Relaxed structures: In0.4375Al0.5625As/In0.3125Ga0.6875Sb on In0.875Al0.125As(110)

Each layer is strained to the substrate's lattice, and an alloy is one quasirandom cell.

Bulk In0.4375Al0.5625As, strained in its (110) plane (9 Al, 16 As and 7 In atoms), relaxed in r2SCAN+rVV10:
32
Lattice="8.5334 0 0 0 12.068 0 0 0 8.1128" pbc="T T T"
As 2.236 4.52 0.912
As 6.398 10.461 0.914
In 4.302 0.021 0.977
In 8.497 0.022 0.979
As 6.299 4.411 1.014
In 8.502 5.949 0.978
Al 4.3 5.958 0.979
As 2.135 10.576 1.018
As 4.268 7.357 3.05
As 4.381 1.53 3.143
As 8.419 1.556 3.132
In 2.149 3.013 3.09
Al 6.383 3.019 3.089
As 0.004 7.446 3.145
In 2.155 9.001 3.106
In 6.382 8.993 3.101
Al 4.294 0.043 5.104
Al 8.501 0.058 5.105
As 6.4 4.542 5.072
Al 4.295 5.968 5.099
Al 8.502 5.977 5.104
As 2.14 10.786 5.075
As 2.129 4.651 5.177
As 6.388 10.671 5.18
As 4.266 1.643 6.991
As 0 1.667 7.007
As 8.423 7.56 6.99
In 2.152 9.002 7.041
Al 6.386 9.014 7.045
Al 2.15 3.041 7.051
Al 6.383 3.028 7.054
As 4.381 7.471 7.082

A superlattice of the two layers (18 Al, 32 As, 22 Ga, 24 In and 32 Sb atoms), relaxed in r2SCAN:
128
Lattice="8.5334 0 0 0 12.068 0 0 0 34.2955" pbc="T T T"
As 2.136 10.445 0.928
As 6.403 10.374 0.919
In 8.499 5.946 1.004
In 4.303 11.949 1.023
As 6.293 4.435 1.067
As 2.236 4.578 1.051
Al 4.294 5.927 1.105
In 8.502 11.947 1.069
As 4.376 1.463 3.143
In 2.144 2.94 3.12
Al 6.383 2.951 3.088
As 4.274 7.339 3.133
In 2.149 8.94 3.081
In 6.39 8.935 3.127
As 8.42 1.487 3.164
As 0 7.404 3.192
Al 8.502 0.01 5.14
As 6.399 4.476 5.079
Al 4.296 5.905 5.143
Al 8.502 5.911 5.135
As 2.138 10.736 5.052
Al 4.294 12.062 5.12
As 2.131 4.588 5.207
As 6.39 10.625 5.198
As 0.002 1.617 7.035
As 4.266 1.589 7.012
As 8.422 7.497 7.023
In 2.151 8.947 7.028
Al 2.151 2.989 7.083
Al 6.384 2.973 7.066
As 4.381 7.416 7.112
Al 6.387 8.956 7.062
As 6.399 10.403 9.048
As 6.299 4.36 9.136
As 2.237 4.468 9.057
Al 4.301 5.905 9.117
In 8.503 5.902 9.143
As 2.135 10.518 9.126
In 4.303 12.032 9.11
In 8.498 12.031 9.106
In 2.152 2.948 11.225
Al 6.382 2.958 11.201
As 4.267 7.311 11.179
In 6.382 8.942 11.242
In 2.158 8.953 11.225
As 4.384 1.461 11.289
As 8.418 1.495 11.256
As 0.006 7.401 11.322
As 6.399 4.506 13.159
Al 4.293 5.912 13.218
As 2.137 10.721 13.209
Al 8.506 12.049 13.215
As 2.134 4.604 13.303
Al 8.506 5.912 13.275
As 6.399 10.605 13.337
Al 4.295 12.04 13.259
As 4.272 1.634 15.099
As 8.528 1.633 15.059
Al 2.132 2.978 15.148
Al 6.4 2.97 15.096
As 8.426 7.436 15.224
As 4.368 7.455 15.159
In 2.124 8.917 15.166
Al 6.402 8.912 15.177
In 8.478 0.176 17.242
Ga 4.302 6.076 17.232
In 4.314 0.182 17.294
Sb 6.387 4.476 17.326
Sb 2.141 4.554 17.318
Ga 8.491 6.066 17.305
Sb 6.393 10.426 17.36
Sb 2.131 10.589 17.372
Sb 4.348 7.442 19.52
Sb 8.532 1.717 19.561
Ga 2.161 3.196 19.591
Sb 8.441 7.484 19.564
Ga 6.373 9.057 19.601
Sb 4.271 1.622 19.694
Ga 6.376 3.184 19.656
In 2.147 9.088 19.685
Sb 2.128 4.689 21.749
Ga 4.318 0.058 21.836
In 8.496 0.083 21.804
Ga 4.294 6.131 21.818
Ga 8.498 6.139 21.83
Sb 6.323 10.456 21.838
Sb 6.398 4.6 21.891
Sb 2.221 10.59 22.009
Sb 4.374 1.55 23.998
Sb 8.427 1.632 24.089
In 2.158 3.175 24.078
Ga 6.375 3.183 24.115
Sb 0.001 7.543 24.085
Sb 4.265 7.514 24.099
Ga 2.15 9.05 24.137
Ga 6.384 9.044 24.098
Ga 8.497 6.1 26.34
Sb 2.135 10.511 26.305
In 4.309 0.107 26.364
In 8.485 0.094 26.374
Sb 6.38 4.549 26.385
Sb 2.144 4.645 26.447
Ga 4.295 6.113 26.365
Sb 6.391 10.391 26.379
Sb 0.004 1.701 28.637
Ga 2.156 3.181 28.643
Sb 4.351 7.465 28.635
Sb 8.439 7.485 28.599
Ga 6.382 9.05 28.639
Sb 4.269 1.626 28.704
Ga 6.383 3.175 28.688
In 2.139 9.093 28.686
Ga 4.317 0.08 30.845
Sb 2.135 4.673 30.807
Ga 8.496 6.119 30.838
In 8.501 0.118 30.914
Ga 4.303 6.122 30.902
Sb 6.324 10.488 30.858
Sb 6.398 4.563 30.966
Sb 2.227 10.606 31.019
Sb 4.37 1.497 33.048
Sb 0.005 7.606 33.021
In 2.186 3.171 33.148
Ga 6.364 9.077 33.122
Sb 8.441 1.636 33.22
Ga 6.352 3.168 33.237
Sb 4.274 7.484 33.186
Ga 2.18 9.089 33.182
